Relaxed crystal structures

Mg2SnP2Te (I-4m2), relaxed in r2SCAN+rVV10:
{"group": "I-4m2", "cell": {"a": 4.189, "c": 18.628}, "sites": [["Sn", "2a", 0, 0, 0], ["Mg", "4e", 0, 0, 0.3448], ["P", "4f", 0, 0.5, 0.079], ["Te", "2d", 0, 0.5, 0.75]]}

Mg5Sn3P6Te2 (I-43m), relaxed in r2SCAN+rVV10:
{"group": "I-43m", "cell": {"a": 11.937}, "sites": [["Sn", "12d", 0.25, 0.5, 0], ["Mg", "12e", 0.273, 0, 0], ["Mg", "8c", 0.2552, 0.2552, 0.2552], ["Te", "8c", 0.1248, 0.1248, 0.1248], ["P", "24g", 0.3717, 0.3717, 0.1179]]}

Mg2SnSiP4 (Pc), relaxed in r2SCAN+rVV10:
{"group": "Pn", "cell": {"a": 8.143, "b": 6.837, "c": 6.55, "beta": 90.21}, "sites": [["Si", "2a", 0.125, 0.8237, 0], ["Sn", "2a", 0.372, 0.324, 0.0014], ["Mg", "2a", 0.6235, 0.8461, -0.0041], ["Mg", "2a", 0.8791, 0.3308, 0.0007], ["P", "2a", 0.1251, 0.8142, 0.3438], ["P", "2a", 0.393, 0.3162, 0.3866], ["P", "2a", 0.6249, 0.8667, 0.3845], ["P", "2a", 0.8544, 0.3247, 0.3874]]}

Mg2SnGeP4 (Pc), relaxed in r2SCAN+rVV10:
{"group": "Pn", "cell": {"a": 8.188, "b": 6.916, "c": 6.607, "beta": 90.12}, "sites": [["Ge", "2a", 0.125, 0.8252, 0], ["Sn", "2a", 0.3721, 0.3249, 0.0007], ["Mg", "2a", 0.6231, 0.8436, -0.0035], ["Mg", "2a", 0.8782, 0.3331, -0.0001], ["P", "2a", 0.125, 0.8179, 0.3528], ["P", "2a", 0.3877, 0.3193, 0.3825], ["P", "2a", 0.6246, 0.8581, 0.3819], ["P", "2a", 0.8598, 0.3289, 0.3839]]}

Mg5Sn3Si2P10 (I-4), relaxed in r2SCAN+rVV10:
{"group": "I-4", "cell": {"a": 12.981, "c": 10.974}, "sites": [["Mg", "2a", 0, 0, 0], ["Mg", "8g", 0.3991, 0.7972, 0.0092], ["Mg", "2d", 0, 0.5, 0.75], ["Mg", "8g", 0.4022, 0.3019, 0.7519], ["Sn", "2b", 0, 0, 0.5], ["Sn", "8g", 0.4, 0.7956, 0.4941], ["Sn", "2c", 0, 0.5, 0.25], ["Si", "8g", 0.398, 0.3011, 0.2487], ["P", "8g", 0.1515, 0.0355, 0.1388], ["P", "8g", 0.3536, 0.4361, 0.1301], ["P", "8g", 0.5574, 0.8371, 0.136], ["P", "8g", 0.7584, 0.2396, 0.1364], ["P", "8g", 0.9495, 0.6492, 0.1193]]}

Mg2SnSiP4 (Pc), relaxed in r2SCAN+rVV10:
{"group": "Pc", "cell": {"a": 8.173, "b": 6.808, "c": 13.079, "beta": 90.1}, "sites": [["Si", "2a", 0.125, 0.6428, 0], ["Sn", "2a", 0.3753, 0.1405, -0.0004], ["Mg", "2a", 0.6248, 0.6548, -0.0004], ["Mg", "2a", 0.8774, 0.1425, 0.0009], ["P", "2a", 0.1233, 0.6377, 0.1733], ["P", "2a", 0.3957, 0.1324, 0.1919], ["P", "2a", 0.6248, 0.6785, 0.1936], ["P", "2a", 0.8521, 0.1392, 0.1934], ["Si", "2a", 0.6247, -0.011, 0.2499], ["Sn", "2a", 0.8723, 0.4899, 0.2513], ["Mg", "2a", 0.1236, -0.0152, 0.2483], ["Mg", "2a", 0.3761, 0.4861, 0.2499], ["P", "2a", 0.6259, 1.0066, 0.4209], ["P", "2a", 0.8952, 0.5042, 0.4434], ["P", "2a", 0.1262, 0.045, 0.4417], ["P", "2a", 0.3542, 0.5059, 0.4431]]}

CaMgSnSiP4 (Pc), relaxed in r2SCAN:
{"group": "Pn", "cell": {"a": 9.023, "b": 6.66, "c": 6.419, "beta": 90.02}, "sites": [["Si", "2a", 0.125, 0.8154, 0], ["Sn", "2a", 0.3709, 0.3241, -0.0014], ["Ca", "2a", 0.6228, 0.8346, -0.0474], ["Mg", "2a", 0.8812, 0.3304, -0.006], ["P", "2a", 0.1221, 0.7495, 0.3421], ["P", "2a", 0.4109, 0.3071, 0.3867], ["P", "2a", 0.6291, 0.8569, 0.4118], ["P", "2a", 0.8357, 0.3177, 0.3866]]}

Mg2SnSiP4 (P1), relaxed in r2SCAN+rVV10:
{"group": "P1", "cell": {"a": 8.162, "b": 6.819, "c": 10.903, "alpha": 76.91, "beta": 68.16, "gamma": 90}, "sites": [["Si", "1a", 0.125, 0.643, 0], ["Sn", "1a", 0.3747, 0.1422, -0.0024], ["Mg", "1a", 0.628, 0.6658, -0.0071], ["Mg", "1a", 0.88, 0.1494, -0.0042], ["P", "1a", 0.0076, 0.5534, 0.2302], ["P", "1a", 0.268, 0.0393, 0.2536], ["P", "1a", 0.4981, 0.5873, 0.2525], ["P", "1a", 0.7248, 0.0469, 0.2535], ["Si", "1a", 0.4597, 0.8678, 0.33], ["Sn", "1a", 0.7048, 0.3688, 0.3312], ["Mg", "1a", 0.9578, 0.8645, 0.3289], ["Mg", "1a", 0.2125, 0.3663, 0.3293], ["P", "1a", 0.3477, 0.8017, 0.5583], ["P", "1a", 0.601, 0.2911, 0.587], ["P", "1a", 0.833, 0.8312, 0.5864], ["P", "1a", 0.0623, 0.2929, 0.5869], ["Si", "1a", 0.795, 0.118, 0.6606], ["Sn", "1a", 0.0436, 0.6175, 0.6642], ["Mg", "1a", 0.294, 0.1017, 0.6628], ["Mg", "1a", 0.5444, 0.6138, 0.6671], ["P", "1a", 0.68, 0.0433, 0.8902], ["P", "1a", 0.9339, 0.5306, 0.9218], ["P", "1a", 0.1652, 0.9809, 0.921], ["P", "1a", 0.3916, 0.5219, 0.9243]]}
